Relaxed structures from a DFT study of the aqueous cleavage of the Si-N bond of Si(NH2)2F-NHSiH3 (a cluster model of silicon nitride) by OH⁻; 3 further explicit waters

They can include metastable forms and fragments. Learned potentials proposed many of the starting structures.

The reactants' complex (1 F, 15 H, 3 N, 4 O and 2 Si atoms, charge -1, singlet), relaxed in B3LYP-D4 in a continuum of water:
25
pbc="F F F"
N 1.702 0.604 -1.335
Si 1.656 -0.147 0.203
N 1.344 -1.805 -0.065
F 3.103 0.096 0.939
N 0.579 0.538 1.322
Si 0.91 1.346 2.816
O -1.061 -2.33 -1.709
O -2.347 0.242 1.035
O -0.89 1.689 -2.197
O -2.599 -0.196 -1.484
H 2.172 1.507 -1.409
H 1.955 0.027 -2.138
H 1.943 -2.316 -0.714
H 1.145 -2.386 0.748
H -0.431 0.428 1.127
H -0.384 1.816 3.368
H 1.808 2.516 2.629
H 1.558 0.459 3.819
H -0.294 -2.103 -1.141
H -2.508 0.049 0.039
H -2.57 -0.581 1.492
H -1.579 0.994 -1.962
H -0.041 1.301 -1.892
H -1.677 -1.535 -1.643
H -3.495 -0.213 -1.847

The products' complex (1 F, 15 H, 3 N, 4 O and 2 Si atoms, charge -1, singlet), relaxed in B3LYP-D4 in a continuum of water:
25
pbc="F F F"
N 1.869 -0.974 -1.661
Si 0.143 -0.892 -1.856
N -0.503 -2.325 -1.178
F -0.113 -0.922 -3.492
N -0.306 0.027 1.702
Si -0.902 1.262 2.758
O -0.507 0.429 -1.27
O -3.072 0.614 -0.682
O 2.456 0.098 0.931
O 1.209 2.355 -0.567
H 2.416 -0.36 -2.266
H 2.275 -1.909 -1.716
H -0.264 -3.236 -1.566
H -1.47 -2.321 -0.856
H -0.532 -0.936 1.954
H -2.387 1.392 2.804
H -0.35 2.563 2.311
H -0.438 0.966 4.137
H -0.48 0.158 0.693
H -2.097 0.531 -0.908
H -3.153 0.226 0.201
H 1.559 0.067 1.344
H 2.305 -0.317 0.042
H 0.541 1.673 -0.861
H 1.8 1.832 0.004

An intermediate (1 F, 15 H, 3 N, 4 O and 2 Si atoms, charge -1, singlet), relaxed in B3LYP-D4 in a continuum of water:
25
pbc="F F F"
N -0.444 -0.083 -1.448
Si -0.251 -0.548 0.249
N 0.924 0.32 1.247
F 1.076 -1.62 -0.268
N -1.061 -1.969 0.885
Si -0.463 -3.577 0.887
O 1.829 2.65 0.003
O -1.57 0.569 0.691
O -0.98 3.193 0.155
O 1.349 1.678 -2.562
H -0.24 -0.837 -2.102
H -1.359 0.302 -1.681
H 1.745 -0.217 1.525
H 0.547 0.791 2.069
H -1.993 -1.834 1.273
H -0.251 -4.166 -0.464
H -1.484 -4.429 1.564
H 0.809 -3.757 1.64
H 1.559 1.793 0.448
H -1.229 2.252 0.342
H -1.78 0.562 1.635
H -0.002 3.156 0.099
H 0.822 2.291 -3.096
H 1.773 2.424 -0.953
H 0.675 1.055 -2.139

An intermediate (1 F, 15 H, 3 N, 4 O and 2 Si atoms, charge -1, singlet), relaxed in B3LYP-D4 in a continuum of water:
25
pbc="F F F"
N 1.664 1.86 1.418
Si 1.373 0.504 0.397
N 1.348 0.555 -1.353
F 3.031 0.07 0.414
N -0.658 1.129 0.337
Si -1.611 0.852 1.819
O 0.851 -0.899 1.11
O -0.735 -2.438 -0.245
O -2.193 -0.677 -1.422
O 0.958 -2.138 -2.278
H 2.616 2.119 1.658
H 1.007 2.608 1.61
H -0.692 2.113 0.048
H 2.251 0.75 -1.784
H 0.203 -1.508 0.61
H -0.794 1.152 3.012
H -2.788 1.756 1.803
H -2.072 -0.549 1.826
H 0.632 1.099 -1.829
H -1.124 0.6 -0.425
H -1.138 -3.208 0.179
H -1.668 -1.431 -0.968
H -1.919 -0.703 -2.35
H 1.136 -1.198 -2.026
H 0.322 -2.416 -1.56

An intermediate (1 F, 15 H, 3 N, 4 O and 2 Si atoms, charge -1, singlet), relaxed in B3LYP-D4 in a continuum of water:
25
pbc="F F F"
N 0.126 -2.002 -0.017
Si -0.307 -0.292 0.027
N 0.997 -0.174 1.67
F -1.486 -0.527 -1.24
N -1.578 0.282 1.088
Si -3.212 0.553 0.63
O 0.62 0.769 -0.762
O 3.164 0.613 -0.845
O 2.716 -2.149 -1.156
O -0.637 2.781 -1.819
H 0.334 -2.465 0.866
H -0.523 -2.59 -0.539
H 1.087 0.799 1.973
H 1.935 -0.477 1.398
H -1.342 0.566 2.036
H -3.914 1.122 1.816
H -3.38 1.532 -0.481
H -3.951 -0.677 0.238
H 0.733 -0.722 2.495
H 3.44 1.068 -1.653
H 2.136 0.706 -0.814
H 2.992 -1.207 -1.1
H 1.788 -2.132 -0.793
H -1.573 2.647 -1.611
H -0.164 1.979 -1.405
